Relaxed point defects in BeTe (F-43m)

Each is one defect in a periodic cell, named by the atoms that it adds and removes. Nearby atoms may have rearranged, and its site needn't be the most stable one. Unless it was free, the lattice is the bulk crystal's, which may come from another functional.

As in place of one Te atom (AsBe64Te63, charge -1), relaxed in r2SCAN:
128
Lattice="-11.3166 0 11.3166 0 11.3166 11.3166 -11.3166 11.3166 0" pbc="T T T"
Be -11.322 8.508 2.834
Be -14.124 11.31 2.835
Te -4.242 4.241 4.24
Te -7.076 7.075 4.24
Te -9.896 9.927 4.218
Te -12.707 12.738 4.219
Be -8.504 8.505 5.64
Be -11.321 11.311 5.636
Be -14.127 14.129 5.64
Be -5.661 5.655 5.656
Be -14.145 8.485 5.659
Te -7.076 4.241 7.075
Te -9.903 7.073 7.073
Te -4.244 7.074 7.073
Te -12.731 9.902 7.072
Te -7.076 9.906 7.07
Te -15.56 12.73 7.073
Te -9.902 12.732 7.062
Te -12.728 15.558 7.071
Be -11.322 2.833 8.509
Be -8.504 5.638 8.506
Be -14.145 5.656 8.488
Be -16.975 8.485 8.488
Be -11.321 8.484 8.486
Be -5.661 8.489 8.49
Be -19.799 11.311 8.51
Be -14.147 11.31 8.486
Be -8.492 11.32 8.481
Be -16.993 14.129 8.506
Be -11.311 14.139 8.481
Be -14.143 16.972 8.49
Te -9.897 4.22 9.926
Te -12.732 7.073 9.901
Te -7.076 7.071 9.905
Te -15.561 9.902 9.902
Te -9.901 9.902 9.901
Te -4.242 9.906 9.905
Te -18.414 12.738 9.927
Te -12.731 12.732 9.902
Te -7.073 12.729 9.902
Te -15.561 15.558 9.905
Te -9.904 15.56 9.902
Te -12.728 18.392 9.905
Be -14.124 2.833 11.312
Be -11.321 5.636 11.312
Be -19.799 8.508 11.312
Be -14.148 8.484 11.312
Be -8.492 8.48 11.321
Be -16.997 11.311 11.312
Be -11.318 11.313 11.315
Be -5.651 11.32 11.322
Be -14.153 14.139 11.322
Be -8.486 14.145 11.315
Be -16.993 16.955 11.333
Be -11.311 16.98 11.322
Be -14.127 19.821 11.333
Be -22.501 11.447 11.449
Be -19.936 14.012 11.449
Te -12.707 4.22 12.736
Te -15.56 7.072 12.73
Te -9.902 7.064 12.731
Te -18.415 9.927 12.737
Te -12.731 9.901 12.732
Te -7.073 9.902 12.73
As -21.219 12.732 12.731
Te -15.571 12.731 12.732
Te -9.902 12.731 12.731
Te -4.234 12.731 12.731
Te -18.414 15.537 12.725
Te -12.731 15.56 12.729
Te -7.073 15.56 12.733
Te -15.561 18.389 12.733
Te -9.902 18.4 12.731
Te -12.707 21.244 12.725
Be -19.936 11.447 14.013
Be -22.501 14.013 14.013
Be -14.127 5.638 14.13
Be -16.994 8.505 14.129
Be -11.312 8.479 14.141
Be -14.152 11.319 14.141
Be -8.486 11.313 14.148
Be -11.318 14.145 14.148
Be -5.651 14.139 14.141
Be -8.493 16.98 14.141
Be -16.996 14.15 14.151
Be -19.798 16.953 14.151
Be -14.146 16.975 14.15
Be -16.973 19.801 14.151
Te -18.415 12.727 15.535
Te -21.224 15.537 15.536
Te -12.729 7.072 15.557
Te -15.564 9.906 15.557
Te -9.903 9.902 15.561
Te -12.731 12.729 15.56
Te -7.073 12.732 15.56
Te -15.56 15.561 15.561
Te -9.9 15.56 15.56
Te -18.388 18.389 15.561
Te -12.731 18.39 15.56
Te -15.56 21.219 15.561
Be -14.144 8.49 16.972
Be -16.994 11.333 16.956
Be -11.311 11.32 16.982
Be -19.799 14.15 16.953
Be -14.147 14.148 16.977
Be -8.492 14.139 16.982
Be -22.617 16.955 16.956
Be -16.975 16.973 16.975
Be -11.321 16.975 16.976
Be -19.799 19.801 16.977
Be -16.974 22.627 16.977
Te -12.729 9.906 18.392
Te -15.561 12.732 18.389
Te -9.902 12.732 18.4
Te -18.389 15.561 18.39
Te -12.732 15.561 18.389
Te -21.217 18.389 18.39
Te -15.56 18.389 18.39
Te -18.389 21.219 18.391
Be -14.127 11.333 19.823
Be -16.973 14.148 19.803
Be -19.799 16.975 19.803
Be -22.617 19.821 19.823
Te -12.707 12.726 21.243
Te -15.561 15.561 21.218
Te -18.39 18.39 21.219
Te -21.225 21.244 21.244
Be -16.974 16.975 22.629

As in place of one Te atom (AsBe64Te63, atomic moments summing to 0.7 μB), relaxed in r2SCAN:
128
Lattice="-11.3166 0 11.3166 0 11.3166 11.3166 -11.3166 11.3166 0" pbc="T T T"
Be -5.653 2.827 2.826
Be -8.489 5.663 2.828
Be -11.318 8.505 2.832
Be -14.127 11.317 2.829
Te -4.239 4.24 4.242
Te -7.073 7.073 4.244
Te -9.897 9.918 4.222
Te -12.703 12.731 4.216
Be -8.497 8.503 5.644
Be -11.315 11.317 5.641
Be -14.127 14.141 5.641
Be -8.49 2.827 5.663
Be -11.319 5.661 5.662
Be -5.658 5.659 5.659
Be -14.144 8.489 5.657
Be -16.971 11.317 5.661
Te -7.074 4.24 7.078
Te -9.901 7.071 7.073
Te -4.243 7.073 7.073
Te -12.731 9.902 7.071
Te -7.073 9.901 7.069
Te -15.56 12.733 7.073
Te -9.9 12.731 7.065
Te -12.729 15.557 7.068
Be -11.322 2.832 8.506
Be -8.498 5.648 8.502
Be -14.146 5.659 8.487
Be -2.828 5.659 8.488
Be -16.976 8.49 8.489
Be -11.318 8.487 8.485
Be -5.659 8.492 8.489
Be -19.804 11.317 8.506
Be -14.148 11.317 8.485
Be -8.488 11.32 8.482
Be -16.992 14.141 8.505
Be -11.313 14.144 8.483
Te -9.898 4.219 9.925
Te -12.732 7.071 9.901
Te -7.074 7.067 9.904
Te -15.562 9.902 9.903
Te -9.902 9.901 9.9
Te -4.239 9.901 9.903
Te -18.416 12.731 9.929
Te -12.733 12.73 9.9
Te -7.071 12.73 9.901
Te -15.565 15.556 9.904
Te -9.901 15.56 9.901
Te -12.731 18.39 9.902
Be -14.126 2.832 11.311
Be -11.32 5.648 11.313
Be -16.971 5.661 11.314
Be -19.801 8.505 11.315
Be -14.148 8.487 11.315
Be -8.488 8.486 11.318
Be -16.992 11.317 11.318
Be -11.317 11.316 11.316
Be -5.651 11.32 11.318
Be -14.149 14.144 11.32
Be -8.485 14.147 11.316
Be -16.988 16.965 11.328
Be -11.314 16.98 11.319
Be -14.13 19.82 11.326
Be -22.507 11.445 11.442
Be -19.933 14.042 11.447
Te -12.708 4.219 12.735
Te -15.56 7.071 12.732
Te -9.902 7.067 12.731
Te -18.41 9.918 12.736
Te -12.733 9.901 12.731
Te -7.07 9.901 12.731
As -21.218 12.717 12.731
Te -15.567 12.731 12.733
Te -9.902 12.729 12.731
Te -4.235 12.731 12.73
Te -18.412 15.536 12.728
Te -12.732 15.56 12.732
Te -7.071 15.56 12.731
Te -15.56 18.388 12.73
Te -9.902 18.393 12.731
Te -12.709 21.235 12.726
Be -19.928 11.445 14.021
Be -22.502 14.042 14.016
Be -14.131 5.648 14.135
Be -16.989 8.503 14.137
Be -11.314 8.486 14.145
Be -14.151 11.32 14.145
Be -8.485 11.316 14.148
Be -11.317 14.147 14.148
Be -14.148 16.977 14.15
Be -16.971 19.804 14.148
Be -16.992 14.149 14.152
Be -19.799 16.965 14.151
Te -18.411 12.721 15.539
Te -21.221 15.536 15.538
Te -12.729 7.067 15.559
Te -15.564 9.901 15.56
Te -9.902 9.901 15.563
Te -12.732 12.73 15.561
Te -7.071 12.73 15.562
Te -15.562 15.558 15.561
Te -9.902 15.56 15.562
Te -18.388 18.388 15.562
Te -12.73 18.389 15.56
Te -15.557 21.219 15.56
Be -14.144 8.492 16.974
Be -16.988 11.331 16.962
Be -11.315 11.32 16.981
Be -19.797 14.149 16.958
Be -14.147 14.15 16.978
Be -22.621 16.965 16.961
Be -16.973 16.976 16.977
Be -19.801 19.804 16.979
Te -12.73 9.901 18.394
Te -15.56 12.73 18.39
Te -9.903 12.731 18.397
Te -18.389 15.559 18.388
Te -12.731 15.558 18.392
Te -21.219 18.388 18.389
Te -15.56 18.391 18.39
Te -18.39 21.219 18.392
Be -14.131 11.33 19.818
Be -16.971 14.15 19.802
Be -19.8 16.978 19.802
Be -22.623 19.82 19.819
Te -12.709 12.72 21.24
Te -15.557 15.558 21.219
Te -18.39 18.389 21.22
Te -21.223 21.234 21.24
